Relaxed structures: KCuH2

A uniaxial stress strained KCuH2 along [001]. Positive strain is tensile. Indices refer to the conventional cell of the ordered crystal (C2/m). The atoms and the rest of the lattice relaxed, so that the only stress is the imposed one.

KCuH2 (C2/m), +1% uniaxial strain along [001], relaxed in PBEsol:
{"group": "C2/m", "cell": {"a": 11.066, "b": 4.616, "c": 5.663, "beta": 120.47}, "sites": [["Cu", "4g", 0, 0.2501, 0], ["H", "4i", 0.0049, 0.5, 0.7856], ["H", "4i", 0.1306, 0, 0.1349], ["K", "4i", 0.1785, 0, 0.6803]]}

KCuH2 (C2/m), +1% uniaxial strain along [001], relaxed in r2SCAN:
{"group": "C2/m", "cell": {"a": 11.139, "b": 4.624, "c": 5.717, "beta": 120.73}, "sites": [["Cu", "4g", 0, 0.2501, 0], ["H", "4i", 0.0024, 0.5, 0.7844], ["H", "4i", 0.1307, 0, 0.1329], ["K", "4i", 0.1777, 0, 0.6785]]}

KCuH2 (C2/m), +2% uniaxial strain along [001], relaxed in PBEsol:
{"group": "C2/m", "cell": {"a": 11.085, "b": 4.615, "c": 5.719, "beta": 120.85}, "sites": [["Cu", "4g", 0, 0.2501, 0], ["H", "4i", 0.0033, 0.5, 0.7857], ["H", "4i", 0.1309, 0, 0.1337], ["K", "4i", 0.1786, 0, 0.6799]]}

KCuH2 (C2/m), +2% uniaxial strain along [001], relaxed in r2SCAN:
{"group": "C2/m", "cell": {"a": 11.152, "b": 4.623, "c": 5.774, "beta": 121.03}, "sites": [["Cu", "4g", 0, 0.25, 0], ["H", "4i", 0.0025, 0.5, 0.7865], ["H", "4i", 0.1311, 0, 0.1333], ["K", "4i", 0.1777, 0, 0.6787]]}

KCuH2 (C2/m), +3% uniaxial strain along [001], relaxed in PBEsol:
{"group": "C2/m", "cell": {"a": 11.095, "b": 4.615, "c": 5.775, "beta": 121.06}, "sites": [["Cu", "4g", 0, 0.2499, 0], ["H", "4i", 0.0045, 0.5, 0.7893], ["H", "4i", 0.1312, 0, 0.1353], ["K", "4i", 0.1788, 0, 0.6805]]}

KCuH2 (C2/m), +3% uniaxial strain along [001], relaxed in r2SCAN:
{"group": "C2/m", "cell": {"a": 11.164, "b": 4.623, "c": 5.83, "beta": 121.27}, "sites": [["Cu", "4g", 0, 0.2499, 0], ["H", "4i", 0.0034, 0.5, 0.7895], ["H", "4i", 0.1313, 0, 0.1345], ["K", "4i", 0.1779, 0, 0.6791]]}

KCuH2 (C2/m), +3% uniaxial strain along [001], other dimensions held, relaxed in PBEsol:
{"group": "C2/m", "cell": {"a": 11.139, "b": 4.617, "c": 5.775, "beta": 120.96}, "sites": [["Cu", "4g", 0, 0.25, 0], ["H", "4i", 0.0041, 0.5, 0.7889], ["H", "4i", 0.1305, 0, 0.1343], ["K", "4i", 0.1789, 0, 0.6804]]}

KCuH2 (C2/m), +3% uniaxial strain along [001], other dimensions held, relaxed in r2SCAN:
{"group": "C2/m", "cell": {"a": 11.218, "b": 4.625, "c": 5.83, "beta": 121.25}, "sites": [["Cu", "4g", 0, 0.2499, 0], ["H", "4i", 0.0027, 0.5, 0.7888], ["H", "4i", 0.1307, 0, 0.1333], ["K", "4i", 0.178, 0, 0.6789]]}
